Relaxed crystal structures

Cu2MgSnS4 (I-42m), relaxed in HSEsol:
{"group": "I-42m", "cell": {"a": 5.5, "c": 10.72}, "sites": [["Cu", "4d", 0, 0.5, 0.25], ["Mg", "2a", 0, 0, 0], ["Sn", "2b", 0, 0, 0.5], ["S", "8i", 0.2466, 0.2466, 0.3655]]}

Cu2MgSiSeS3 (Cm), relaxed in HSEsol:
{"group": "Cm", "cell": {"a": 7.703, "b": 7.685, "c": 6.409, "beta": 126.36}, "sites": [["Cu", "4b", 0, 0.2365, 0], ["Mg", "2a", 0.4923, 0, 0.4737], ["Si", "2a", 0.9843, 0, 0.4834], ["Se", "2a", 0.3485, 0, 0.746], ["S", "2a", 0.8866, 0, 0.7327], ["S", "4b", 0.3648, 0.2773, 0.2356]]}

MgZn3Se4 (I-42m), relaxed in HSEsol:
{"group": "I-42m", "cell": {"a": 5.706, "c": 11.398}, "sites": [["Mg", "2a", 0, 0, 0], ["Zn", "2b", 0, 0, 0.5], ["Zn", "4d", 0, 0.5, 0.25], ["Se", "8i", 0.242, 0.242, 0.3716]]}

K2MgSiSe4 (I-42m), relaxed in HSEsol:
{"group": "I-42m", "cell": {"a": 7.939, "c": 6.558}, "sites": [["K", "4c", 0, 0.5, 0], ["Mg", "2a", 0, 0, 0], ["Si", "2b", 0, 0, 0.5], ["Se", "8i", 0.16, 0.16, 0.2846]]}

K2MgSiSe4 (C2), relaxed in HSEsol:
{"group": "C2", "cell": {"a": 8.002, "b": 11.001, "c": 6.191, "beta": 118.91}, "sites": [["K", "2a", 0, 0.357, 0], ["K", "2b", 0, 0.6231, 0.5], ["Mg", "2a", 0, -0.0183, 0], ["Si", "2b", 0, -0.002, 0.5], ["Se", "4c", 0.1874, 0.1084, 0.8436], ["Se", "4c", 0.1926, 0.8783, 0.4143]]}

MgZn3S4 (I-42m), relaxed in HSEsol:
{"group": "I-42m", "cell": {"a": 5.433, "c": 10.853}, "sites": [["Mg", "2a", 0, 0, 0], ["Zn", "2b", 0, 0, 0.5], ["Zn", "4d", 0, 0.5, 0.25], ["S", "8i", 0.2422, 0.2422, 0.3717]]}
